Relaxed surfaces of TeSb2Se2 (R-3m)

Miller indices refer to the conventional cell with roughly a = 4.1 Å, c = 29.3 Å. A slab's termination, or an adsorbate's site, needn't be the most stable one. Unless it was free, the lattice is the bulk crystal's, which may come from another functional.

A (0001) slab (4 Sb, 4 Se and 2 Te atoms), relaxed in r2SCAN+rVV10:
10
Lattice="4.1165 0 0 -2.0582 3.565 0 0 0 31.2554" pbc="T T F"
Se 0 0 7.144
Sb 2.058 1.188 8.636
Te 0 2.377 10.698
Sb 0 0 12.75
Se 2.058 1.188 14.258
Se 0 2.377 16.998
Sb 0 0 18.505
Te 2.058 1.188 20.557
Sb 0 2.377 22.62
Se 0 0 24.112
